Relaxed crystal structures

La4Pd3Zn (Pmm2), relaxed in r2SCAN:
{"group": "Pmm2", "cell": {"a": 3.989, "b": 4.671, "c": 11.234}, "sites": [["La", "1a", 0, 0, 0], ["La", "1b", 0, 0.5, 0.281], ["La", "1c", 0.5, 0, 0.5065], ["La", "1d", 0.5, 0.5, 0.7677], ["Pd", "1a", 0, 0, 0.7224], ["Pd", "1b", 0, 0.5, 0.5507], ["Pd", "1c", 0.5, 0, 0.2106], ["Zn", "1d", 0.5, 0.5, 0.0661]]}

Hf2Pd3Zn (P4mm), relaxed in r2SCAN:
{"group": "P4mm", "cell": {"a": 3.432, "c": 8.539}, "sites": [["Hf", "1a", 0, 0, 0], ["Hf", "1b", 0.5, 0.5, 0.4843], ["Pd", "1a", 0, 0, 0.3314], ["Pd", "1a", 0, 0, 0.6711], ["Pd", "1b", 0.5, 0.5, 0.1435], ["Zn", "1b", 0.5, 0.5, 0.8171]]}

Hf2Pd3Zn (P-3m1), relaxed in r2SCAN:
{"group": "P-3m1", "cell": {"a": 4.586, "c": 5.57}, "sites": [["Zn", "1a", 0, 0, 0], ["Hf", "2d", "1/3", "2/3", 0.2998], ["Pd", "1b", 0, 0, 0.5], ["Pd", "2d", "1/3", "2/3", 0.793]]}

Ba3Pd2Zn3 (Cmcm), relaxed in r2SCAN:
{"group": "Cmcm", "cell": {"a": 4.453, "b": 11.946, "c": 16.611}, "sites": [["Ba", "4c", 0, 0.1458, 0.25], ["Ba", "8f", 0, 0.4388, 0.1022], ["Pd", "8f", 0, 0.269, 0.6091], ["Zn", "4c", 0, 0.8427, 0.25], ["Zn", "8f", 0, 0.1764, 0.0357]]}

Ba3Pd2Zn3 (Cmcm), relaxed in PBEsol:
{"group": "Cmcm", "cell": {"a": 4.39, "b": 11.627, "c": 16.439}, "sites": [["Ba", "4c", 0, 0.1436, 0.25], ["Ba", "8f", 0, 0.4392, 0.102], ["Pd", "8f", 0, 0.2703, 0.6103], ["Zn", "4c", 0, 0.8426, 0.25], ["Zn", "8f", 0, 0.1739, 0.0349]]}

Y6Pd2Zn (Immm), relaxed in r2SCAN:
{"group": "Immm", "cell": {"a": 9.446, "b": 9.756, "c": 10.209}, "sites": [["Y", "8l", 0, 0.3101, 0.2391], ["Y", "8m", 0.2005, 0, 0.1699], ["Y", "8n", 0.2825, 0.3225, 0], ["Pd", "4g", 0, 0.1582, 0], ["Pd", "4i", 0, 0, 0.367], ["Zn", "2b", 0, 0.5, 0.5], ["Zn", "2d", 0.5, 0, 0.5]]}

BaPd2Zn2 (Fddd), relaxed in r2SCAN:
{"group": "Fddd", "origin": 2, "cell": {"a": 5.945, "b": 10.306, "c": 14.63}, "sites": [["Ba", "8a", 0.125, 0.125, 0.125], ["Pd", "16g", 0.125, 0.125, 0.5005], ["Zn", "16f", 0.125, 0.455, 0.125]]}

BaPd2Zn2 (I4/mmm), relaxed in r2SCAN:
{"group": "I4/mmm", "cell": {"a": 4.428, "c": 10.81}, "sites": [["Ba", "2a", 0, 0, 0], ["Zn", "4d", 0, 0.5, 0.25], ["Pd", "4e", 0, 0, 0.3702]]}

Ca3Pd2Zn3 (Cmcm), relaxed in r2SCAN:
{"group": "Cmcm", "cell": {"a": 4.405, "b": 10.428, "c": 15.078}, "sites": [["Ca", "4c", 0, 0.123, 0.25], ["Ca", "8f", 0, 0.413, 0.1049], ["Pd", "8f", 0, 0.2913, 0.6003], ["Zn", "4c", 0, 0.8206, 0.25], ["Zn", "8f", 0, 0.1244, 0.0351]]}

Y6Pd2Zn (Immm), relaxed in PBEsol:
{"group": "Immm", "cell": {"a": 9.344, "b": 9.544, "c": 10.104}, "sites": [["Y", "8l", 0, 0.3093, 0.2407], ["Y", "8m", 0.2022, 0, 0.1709], ["Y", "8n", 0.281, 0.3217, 0], ["Pd", "4g", 0, 0.1576, 0], ["Pd", "4i", 0, 0, 0.3674], ["Zn", "2b", 0, 0.5, 0.5], ["Zn", "2d", 0.5, 0, 0.5]]}
